Relaxed structures from a DFT study of BOH adsorbed on Ru(0001)

They can include metastable forms and reference structures, such as a clean host or a free molecule. Learned potentials proposed many of the starting structures, and made any amorphous part.

A slab (BHORu64), relaxed in rev-vdW-DF2 with the first 32 atoms held:
67
Lattice="10.8425 0 0 -5.4212 9.3898 0 0 0 22.5" pbc="T T F"
Ru 0 1.565 6
Ru 2.711 1.565 6
Ru 5.421 1.565 6
Ru 8.132 1.565 6
Ru -1.355 3.912 6
Ru 1.355 3.912 6
Ru 4.066 3.912 6
Ru 6.777 3.912 6
Ru -2.711 6.26 6
Ru 0 6.26 6
Ru 2.711 6.26 6
Ru 5.421 6.26 6
Ru -4.066 8.607 6
Ru -1.355 8.607 6
Ru 1.355 8.607 6
Ru 4.066 8.607 6
Ru 1.355 0.783 8.138
Ru 4.066 0.783 8.138
Ru 6.777 0.783 8.138
Ru 9.487 0.783 8.138
Ru 0 3.13 8.138
Ru 2.711 3.13 8.138
Ru 5.421 3.13 8.138
Ru 8.132 3.13 8.138
Ru -1.355 5.477 8.138
Ru 1.355 5.477 8.138
Ru 4.066 5.477 8.138
Ru 6.777 5.477 8.138
Ru -2.711 7.825 8.138
Ru 0 7.825 8.138
Ru 2.711 7.825 8.138
Ru 5.421 7.825 8.138
Ru 0 1.559 10.258
Ru 2.716 1.562 10.266
Ru 5.429 1.563 10.268
Ru 8.144 1.561 10.266
Ru -1.348 3.91 10.284
Ru 1.36 3.917 10.26
Ru 4.074 3.91 10.267
Ru 6.786 3.912 10.265
Ru -2.705 6.252 10.26
Ru 0.01 6.252 10.262
Ru 2.724 6.26 10.274
Ru 5.423 6.258 10.275
Ru -4.06 8.601 10.266
Ru -1.349 8.602 10.268
Ru 1.362 8.604 10.266
Ru 4.072 8.598 10.273
Ru 1.351 0.792 12.33
Ru 4.065 0.782 12.327
Ru 6.785 0.787 12.329
Ru 9.49 0.763 12.332
Ru 2.7 3.128 12.33
Ru 5.43 3.13 12.33
Ru 1.373 5.485 12.332
Ru 4.068 5.468 12.334
Ru 6.768 5.482 12.334
Ru -2.706 7.815 12.33
Ru -0.002 7.814 12.329
Ru 2.708 7.827 12.333
Ru 5.429 7.828 12.333
Ru 0.049 3.098 12.384
Ru 8.087 3.105 12.381
Ru -1.36 5.529 12.386
B -1.297 3.914 13.831
O -1.407 3.935 15.177
H -0.802 3.349 15.666

A slab (BHORu64), relaxed in rev-vdW-DF2 with the first 32 atoms held:
67
Lattice="10.8425 0 0 -5.4212 9.3898 0 0 0 22.5" pbc="T T F"
Ru 0 1.565 6
Ru 2.711 1.565 6
Ru 5.421 1.565 6
Ru 8.132 1.565 6
Ru -1.355 3.912 6
Ru 1.355 3.912 6
Ru 4.066 3.912 6
Ru 6.777 3.912 6
Ru -2.711 6.26 6
Ru 0 6.26 6
Ru 2.711 6.26 6
Ru 5.421 6.26 6
Ru -4.066 8.607 6
Ru -1.355 8.607 6
Ru 1.355 8.607 6
Ru 4.066 8.607 6
Ru 1.355 0.783 8.138
Ru 4.066 0.783 8.138
Ru 6.777 0.783 8.138
Ru 9.487 0.783 8.138
Ru 0 3.13 8.138
Ru 2.711 3.13 8.138
Ru 5.421 3.13 8.138
Ru 8.132 3.13 8.138
Ru -1.355 5.477 8.138
Ru 1.355 5.477 8.138
Ru 4.066 5.477 8.138
Ru 6.777 5.477 8.138
Ru -2.711 7.825 8.138
Ru 0 7.825 8.138
Ru 2.711 7.825 8.138
Ru 5.421 7.825 8.138
Ru 5.421 1.567 10.235
Ru 2.716 6.248 10.235
Ru 0.011 1.565 10.256
Ru 2.716 1.562 10.275
Ru 8.138 1.557 10.275
Ru -1.347 3.909 10.267
Ru 1.361 3.907 10.271
Ru 4.073 3.907 10.274
Ru 6.78 3.908 10.265
Ru -2.704 6.258 10.267
Ru 0.01 6.256 10.269
Ru 5.425 6.254 10.267
Ru -4.057 8.606 10.268
Ru -1.349 8.606 10.268
Ru 1.364 8.604 10.276
Ru 4.067 8.606 10.274
Ru 1.358 0.777 12.33
Ru 4.074 0.775 12.328
Ru -0.001 3.133 12.331
Ru 2.715 3.13 12.332
Ru 5.434 3.129 12.33
Ru 8.135 3.138 12.332
Ru -1.352 5.478 12.328
Ru 1.358 5.482 12.329
Ru 4.071 5.486 12.328
Ru 6.776 5.476 12.328
Ru -2.706 7.827 12.329
Ru -0.008 7.818 12.336
Ru 5.433 7.818 12.332
Ru 6.772 0.8 12.383
Ru 9.502 0.788 12.376
Ru 2.729 7.812 12.387
B 2.601 9.311 13.905
O 2.7 9.338 15.245
H 7.717 0.711 15.695
